Relaxed point defects in Ni3Ge (Pm-3m)

Each is one defect in a periodic cell, named by the atoms that it adds and removes. Nearby atoms may have rearranged, and its site needn't be the most stable one. Unless it was free, the lattice is the bulk crystal's, which may come from another functional.

One interstitial C atom (CGe16Ni48), relaxed in PBEsol with the lattice free:
65
Lattice="-7.0789 -7.0789 0 0 7.0789 -7.0789 0 -7.0789 -7.0789" pbc="T T T"
C -5.307 -5.309 -12.391
Ni -3.532 -1.768 -12.391
Ni -1.769 -0.005 -12.391
Ni -5.307 -5.309 -10.564
Ge -3.491 -3.494 -10.575
Ni -5.307 -1.768 -10.616
Ni -1.767 -1.77 -10.621
Ge -0.043 -0.046 -10.575
Ni -1.769 1.77 -10.616
Ni -7.077 -8.849 -8.851
Ni -1.767 -3.539 -8.851
Ni -3.537 -1.77 -8.851
Ni -5.307 -0.005 -8.853
Ni -1.767 0 -8.851
Ni -3.532 1.77 -8.853
Ni -5.307 -7.084 -8.85
Ni -3.532 -5.309 -8.85
Ni -5.307 -3.534 -8.85
Ni -0.003 1.77 -8.85
Ni -5.307 -8.847 -7.087
Ge -7.071 -7.073 -7.076
Ge -3.543 -7.073 -7.076
Ni -5.307 -5.309 -7.083
Ni -1.769 -5.309 -7.087
Ge -7.071 -3.545 -7.076
Ge -3.543 -3.545 -7.076
Ge -0.043 -3.494 -7.128
Ni -5.307 -1.771 -7.087
Ni -1.767 -1.77 -7.082
Ge -3.491 -0.046 -7.128
Ni -1.766 1.77 -7.087
Ni -5.307 -10.561 -5.312
Ni -5.307 -7.08 -5.312
Ni -7.077 -5.309 -5.312
Ni -3.536 -5.309 -5.312
Ni -0.055 -5.309 -5.312
Ni -5.307 -3.538 -5.312
Ni -1.769 -3.534 -5.312
Ni -3.532 -1.771 -5.312
Ni -0.003 -1.768 -5.312
Ni -5.307 -0.057 -5.312
Ni -1.766 -0.005 -5.312
Ni -3.48 1.77 -5.312
Ni -1.766 3.544 -5.312
Ni -0.003 5.307 -5.312
Ge -7.071 -7.073 -3.548
Ge -3.543 -7.073 -3.548
Ni -5.307 -5.309 -3.541
Ge -7.071 -3.545 -3.548
Ge -3.543 -3.545 -3.548
Ge -0.043 -3.494 -3.496
Ni -5.307 -1.771 -3.537
Ni -1.767 -1.77 -3.542
Ge -3.491 -0.046 -3.496
Ni -1.766 1.77 -3.537
Ni -7.077 -8.849 -1.773
Ni -5.307 -3.534 -1.774
Ni -1.767 -3.539 -1.773
Ni -3.537 -1.77 -1.773
Ni -1.767 0 -1.773
Ni -0.003 1.77 -1.774
Ni -5.307 -5.309 -0.06
Ge -3.491 -3.494 -0.049
Ni -1.767 -1.77 -0.003
Ge -0.043 -0.046 -0.049
